Relaxed surfaces of NaLuPt6Ag2B2 (P6/mmm)

Miller indices refer to the conventional cell with roughly a = 5.5 Å, c = 7.7 Å. A slab's termination, or an adsorbate's site, needn't be the most stable one. Unless it was free, the lattice is the bulk crystal's, which may come from another functional.

A (0001) slab (4 Ag, 4 B, 2 Lu, 2 Na and 12 Pt atoms), relaxed in r2SCAN with the first 12 atoms held:
24
Lattice="5.4627 0 0 -2.7313 4.7308 0 0 0 28.188" pbc="T T F"
Pt 2.731 0 6.363
Pt -1.366 2.365 6.363
Pt 1.366 2.365 6.363
Lu 0 0 7.754
B 2.731 1.577 7.822
B 0 3.154 7.822
Pt 2.731 0 9.343
Pt -1.366 2.365 9.343
Pt 1.366 2.365 9.343
Na 0 0 11.671
Ag 2.731 1.577 11.671
Ag 0 3.154 11.671
Pt 2.731 0 14.019
Pt -1.366 2.365 14.019
Pt 1.366 2.365 14.019
Lu 0 0 15.433
B 2.731 1.577 15.515
B 0 3.154 15.515
Pt 2.731 0 16.987
Pt -1.366 2.365 16.987
Pt 1.366 2.365 16.987
Na 0 0 18.9
Ag 2.731 1.577 19.345
Ag 0 3.154 19.345

A (0001) slab with H added as an adsorbate (12 Ag, 12 B, 1 H, 6 Lu, 6 Na and 36 Pt atoms), relaxed in r2SCAN with the first 36 atoms held:
73
Lattice="0 9.4617 0 -8.194 4.7308 0 0 0 28.188" pbc="T T F"
Ag -2.731 1.577 6.346
Ag -5.463 3.154 6.346
Ag 0 3.154 6.346
Ag -5.463 6.308 6.346
Ag 0 6.308 6.346
Ag -2.731 7.885 6.346
Na 0 0 6.752
Na -2.731 4.731 6.752
Na -5.463 9.462 6.752
Pt -4.097 2.365 8.706
Pt -1.366 2.365 8.706
Pt -5.463 4.731 8.706
Pt 0 4.731 8.706
Pt -6.828 7.096 8.706
Pt -4.097 7.096 8.706
Pt -1.366 7.096 8.706
Pt -2.731 9.462 8.706
Pt -6.828 11.827 8.706
Lu 0 0 10.194
B -2.731 1.577 10.194
B -5.463 3.154 10.194
B 0 3.154 10.194
Lu -2.731 4.731 10.194
B -5.463 6.308 10.194
B 0 6.308 10.194
B -2.731 7.885 10.194
Lu -5.463 9.462 10.194
Pt -4.097 2.365 11.671
Pt -1.366 2.365 11.671
Pt -5.463 4.731 11.671
Pt 0 4.731 11.671
Pt -6.828 7.096 11.671
Pt -4.097 7.096 11.671
Pt -1.366 7.096 11.671
Pt -2.731 9.462 11.671
Pt -6.828 11.827 11.671
Ag -2.725 1.589 14.002
Ag -0.006 3.141 14.003
Ag -5.456 3.165 14.002
Ag -5.471 6.297 14.003
Ag -0.058 6.342 14.032
Ag -2.673 7.852 14.032
Na -8.19 4.738 14.087
Na -2.736 4.722 14.091
Na -5.463 9.461 14.075
Pt -4.082 2.392 16.326
Pt -1.366 2.365 16.339
Pt -5.463 4.73 16.339
Pt -6.845 7.068 16.328
Pt -4.127 7.113 16.322
Pt -8.165 9.444 16.322
Pt -2.761 9.478 16.323
Pt -6.799 11.809 16.323
Pt -1.366 7.095 16.475
B -2.799 7.922 17.829
B -8.128 10.999 17.829
B -2.738 1.585 17.868
B -5.453 3.152 17.868
Lu -2.748 4.702 17.936
Lu -8.177 4.761 17.938
B -5.473 6.308 17.869
B -8.188 7.876 17.869
Lu -5.462 9.462 17.907
Pt -4.093 2.373 19.332
Pt -1.366 2.366 19.329
Pt -5.462 4.731 19.329
Pt -6.832 7.09 19.334
Pt -4.11 7.102 19.31
Pt -1.365 7.097 19.286
Pt -8.183 9.453 19.31
Pt -2.741 9.471 19.31
Pt -6.815 11.823 19.31
H -1.364 7.1 20.868

A (0001) slab with H added as an adsorbate (12 Ag, 12 B, 1 H, 6 Lu, 6 Na and 36 Pt atoms), relaxed in r2SCAN with the first 36 atoms held:
73
Lattice="0 9.4617 0 -8.194 4.7308 0 0 0 28.188" pbc="T T F"
Ag -2.731 1.577 6.346
Ag -5.463 3.154 6.346
Ag 0 3.154 6.346
Ag -5.463 6.308 6.346
Ag 0 6.308 6.346
Ag -2.731 7.885 6.346
Na 0 0 6.752
Na -2.731 4.731 6.752
Na -5.463 9.462 6.752
Pt -4.097 2.365 8.706
Pt -1.366 2.365 8.706
Pt -5.463 4.731 8.706
Pt 0 4.731 8.706
Pt -6.828 7.096 8.706
Pt -4.097 7.096 8.706
Pt -1.366 7.096 8.706
Pt -2.731 9.462 8.706
Pt -6.828 11.827 8.706
Lu 0 0 10.194
B -2.731 1.577 10.194
B -5.463 3.154 10.194
B 0 3.154 10.194
Lu -2.731 4.731 10.194
B -5.463 6.308 10.194
B 0 6.308 10.194
B -2.731 7.885 10.194
Lu -5.463 9.462 10.194
Pt -4.097 2.365 11.671
Pt -1.366 2.365 11.671
Pt -5.463 4.731 11.671
Pt 0 4.731 11.671
Pt -6.828 7.096 11.671
Pt -4.097 7.096 11.671
Pt -1.366 7.096 11.671
Pt -2.731 9.462 11.671
Pt -6.828 11.827 11.671
Ag -2.731 1.599 14.03
Ag -5.437 3.143 14.015
Ag -0.026 3.143 14.015
Ag -5.454 6.308 14.002
Ag -0.009 6.308 14.002
Ag -2.731 7.893 14.006
Na -8.187 4.729 14.081
Na -2.731 4.744 14.096
Na -5.47 9.459 14.081
Pt -5.469 4.747 16.332
Pt -6.802 7.136 16.318
Pt -4.087 7.089 16.332
Pt -1.376 7.089 16.332
Pt -8.188 9.478 16.332
Pt -2.731 9.462 16.339
Pt -6.854 11.867 16.318
Pt -1.352 2.362 16.395
Pt -4.11 11.824 16.395
B -2.731 1.578 17.86
B -5.495 3.182 17.852
Lu -8.175 4.728 17.922
Lu -2.731 4.781 17.94
B -5.463 6.327 17.861
B 0 6.327 17.861
B -8.161 7.912 17.852
B -2.731 7.889 17.866
Lu -5.482 9.459 17.922
Pt -4.08 2.42 19.346
Pt -1.383 2.42 19.346
Pt -5.473 4.757 19.325
Pt -6.847 7.098 19.311
Pt -4.107 7.115 19.326
Pt -1.355 7.115 19.326
Pt -8.184 9.488 19.325
Pt -2.731 9.471 19.293
Pt -6.809 11.829 19.311
H -2.731 2.642 20.493

A (0001) slab with H added as an adsorbate (12 Ag, 12 B, 1 H, 6 Lu, 6 Na and 36 Pt atoms), relaxed in r2SCAN with the first 36 atoms held:
73
Lattice="0 9.4617 0 -8.194 4.7308 0 0 0 28.188" pbc="T T F"
Ag -2.731 1.577 6.346
Ag -5.463 3.154 6.346
Ag 0 3.154 6.346
Ag -5.463 6.308 6.346
Ag 0 6.308 6.346
Ag -2.731 7.885 6.346
Na 0 0 6.752
Na -2.731 4.731 6.752
Na -5.463 9.462 6.752
Pt -4.097 2.365 8.706
Pt -1.366 2.365 8.706
Pt -5.463 4.731 8.706
Pt 0 4.731 8.706
Pt -6.828 7.096 8.706
Pt -4.097 7.096 8.706
Pt -1.366 7.096 8.706
Pt -2.731 9.462 8.706
Pt -6.828 11.827 8.706
Lu 0 0 10.194
B -2.731 1.577 10.194
B -5.463 3.154 10.194
B 0 3.154 10.194
Lu -2.731 4.731 10.194
B -5.463 6.308 10.194
B 0 6.308 10.194
B -2.731 7.885 10.194
Lu -5.463 9.462 10.194
Pt -4.097 2.365 11.671
Pt -1.366 2.365 11.671
Pt -5.463 4.731 11.671
Pt 0 4.731 11.671
Pt -6.828 7.096 11.671
Pt -4.097 7.096 11.671
Pt -1.366 7.096 11.671
Pt -2.731 9.462 11.671
Pt -6.828 11.827 11.671
Ag -2.731 1.577 14.03
Ag -5.447 3.145 14.012
Ag -0.016 3.145 14.012
Ag -5.463 6.308 14.003
Ag 0 6.308 14.003
Ag -2.731 7.903 14.012
Na -8.189 4.728 14.087
Na -2.731 4.737 14.087
Na -5.468 9.459 14.087
Pt -5.483 4.737 16.331
Pt -6.813 7.111 16.331
Pt -4.092 7.075 16.331
Pt -1.37 7.075 16.331
Pt -8.174 9.468 16.331
Pt -6.844 11.841 16.331
Pt -4.108 2.372 16.372
Pt -1.355 2.372 16.372
Pt -2.731 9.449 16.372
B -2.731 1.577 17.822
B -5.486 3.168 17.86
Lu -8.167 4.715 17.93
Lu -2.731 4.762 17.93
B -5.463 6.308 17.867
B 0 6.308 17.867
B -8.17 7.898 17.86
B -2.731 7.857 17.86
Lu -5.49 9.446 17.93
Pt -4.089 2.361 19.319
Pt -1.373 2.361 19.319
Pt -5.454 4.732 19.327
Pt -0.009 4.732 19.327
Pt -6.832 7.088 19.327
Pt -4.102 7.103 19.327
Pt -1.36 7.103 19.327
Pt -2.731 9.471 19.319
Pt -6.825 11.819 19.327
H -2.731 1.577 20.445

A (0001) slab with S added as an adsorbate (12 Ag, 12 B, 6 Lu, 6 Na, 36 Pt and 1 S atoms), relaxed in r2SCAN with the first 36 atoms held:
73
Lattice="0 9.4617 0 -8.194 4.7308 0 0 0 28.188" pbc="T T F"
Ag -2.731 1.577 6.346
Ag -5.463 3.154 6.346
Ag 0 3.154 6.346
Ag -5.463 6.308 6.346
Ag 0 6.308 6.346
Ag -2.731 7.885 6.346
Na 0 0 6.752
Na -2.731 4.731 6.752
Na -5.463 9.462 6.752
Pt -4.097 2.365 8.706
Pt -1.366 2.365 8.706
Pt -5.463 4.731 8.706
Pt 0 4.731 8.706
Pt -6.828 7.096 8.706
Pt -4.097 7.096 8.706
Pt -1.366 7.096 8.706
Pt -2.731 9.462 8.706
Pt -6.828 11.827 8.706
Lu 0 0 10.194
B -2.731 1.577 10.194
B -5.463 3.154 10.194
B 0 3.154 10.194
Lu -2.731 4.731 10.194
B -5.463 6.308 10.194
B 0 6.308 10.194
B -2.731 7.885 10.194
Lu -5.463 9.462 10.194
Pt -4.097 2.365 11.671
Pt -1.366 2.365 11.671
Pt -5.463 4.731 11.671
Pt 0 4.731 11.671
Pt -6.828 7.096 11.671
Pt -4.097 7.096 11.671
Pt -1.366 7.096 11.671
Pt -2.731 9.462 11.671
Pt -6.828 11.827 11.671
Ag -2.731 1.577 13.986
Ag -5.463 3.209 14.012
Ag 0 6.308 13.986
Ag -8.146 7.857 14.012
Ag -2.779 7.857 14.012
Na -2.714 4.721 14.071
Ag -5.463 6.308 14.059
Na -5.463 9.482 14.071
Na -0.017 9.452 14.071
Pt -1.406 2.406 16.309
Pt -0.056 4.745 16.309
Pt -1.325 7.137 16.309
Pt -2.675 9.476 16.309
Pt -6.813 11.771 16.309
Pt -4.112 11.771 16.309
Pt -5.463 4.695 16.415
Pt -6.859 7.114 16.415
Pt -4.066 7.114 16.415
B -0.064 3.191 17.84
B -5.463 6.308 17.793
B -2.667 7.922 17.84
B -5.463 12.542 17.84
B -2.731 1.577 17.856
Lu -2.716 4.722 17.927
B 0 6.308 17.856
Lu -5.463 9.479 17.927
Lu -0.015 9.453 17.927
Pt -1.372 2.364 19.314
Pt -5.463 4.72 19.331
Pt -0.002 4.737 19.314
Pt -6.838 7.102 19.331
Pt -4.087 7.102 19.331
Pt -1.359 7.095 19.314
Pt -2.729 9.468 19.314
Pt -6.833 11.822 19.314
Pt -4.093 11.822 19.314
S -5.463 6.308 21.085

A (0001) slab with S added as an adsorbate (12 Ag, 12 B, 6 Lu, 6 Na, 36 Pt and 1 S atoms), relaxed in r2SCAN with the first 36 atoms held:
73
Lattice="0 9.4617 0 -8.194 4.7308 0 0 0 28.188" pbc="T T F"
Pt -4.097 2.365 6.363
Pt -1.366 2.365 6.363
Pt -5.463 4.731 6.363
Pt 0 4.731 6.363
Pt -6.828 7.096 6.363
Pt -4.097 7.096 6.363
Pt -1.366 7.096 6.363
Pt -2.731 9.462 6.363
Pt -6.828 11.827 6.363
Lu 0 0 7.754
B -2.731 1.577 7.822
B -5.463 3.154 7.822
B 0 3.154 7.822
Lu -2.731 4.731 7.754
B -5.463 6.308 7.822
B 0 6.308 7.822
B -2.731 7.885 7.822
Lu -5.463 9.462 7.754
Pt -4.097 2.365 9.343
Pt -1.366 2.365 9.343
Pt -5.463 4.731 9.343
Pt 0 4.731 9.343
Pt -6.828 7.096 9.343
Pt -4.097 7.096 9.343
Pt -1.366 7.096 9.343
Pt -2.731 9.462 9.343
Pt -6.828 11.827 9.343
Na 0 0 11.671
Ag -2.731 1.577 11.671
Ag -5.463 3.154 11.671
Ag 0 3.154 11.671
Na -2.731 4.731 11.671
Ag -5.463 6.308 11.671
Ag 0 6.308 11.671
Ag -2.731 7.885 11.671
Na -5.463 9.462 11.671
Pt -4.097 2.365 14.013
Pt -1.366 2.365 14.009
Pt -5.463 4.731 14.009
Pt -0.001 4.731 14.021
Pt -6.828 7.096 14.013
Pt -4.096 7.095 14.021
Pt -1.366 7.096 13.992
Pt -2.73 9.462 14.021
Pt -6.829 11.828 14.021
Lu -5.463 9.462 15.401
B -2.727 1.576 15.491
B -5.466 3.157 15.491
B -0.004 3.155 15.491
Lu -2.724 4.744 15.479
B -5.46 6.304 15.491
B -0.016 6.317 15.517
B -2.715 7.875 15.517
Lu -0.007 9.449 15.479
Pt -1.366 2.365 16.954
Pt -5.463 4.731 16.954
Pt -6.821 7.109 16.958
Pt -4.1 7.11 16.983
Pt -1.366 7.096 16.982
Pt -8.181 9.466 16.983
Pt -2.744 9.457 16.983
Pt -6.825 11.814 16.983
Pt -4.104 11.814 16.958
Na -5.463 9.462 18.832
Ag -2.733 1.707 19.312
Ag -5.35 3.218 19.312
Na -2.618 4.927 19.256
Ag -5.576 6.244 19.312
Ag -8.193 7.755 19.312
Ag -2.826 7.939 19.33
Na -0.114 9.265 19.256
Ag -8.1 10.984 19.33
S -1.366 7.096 21.009
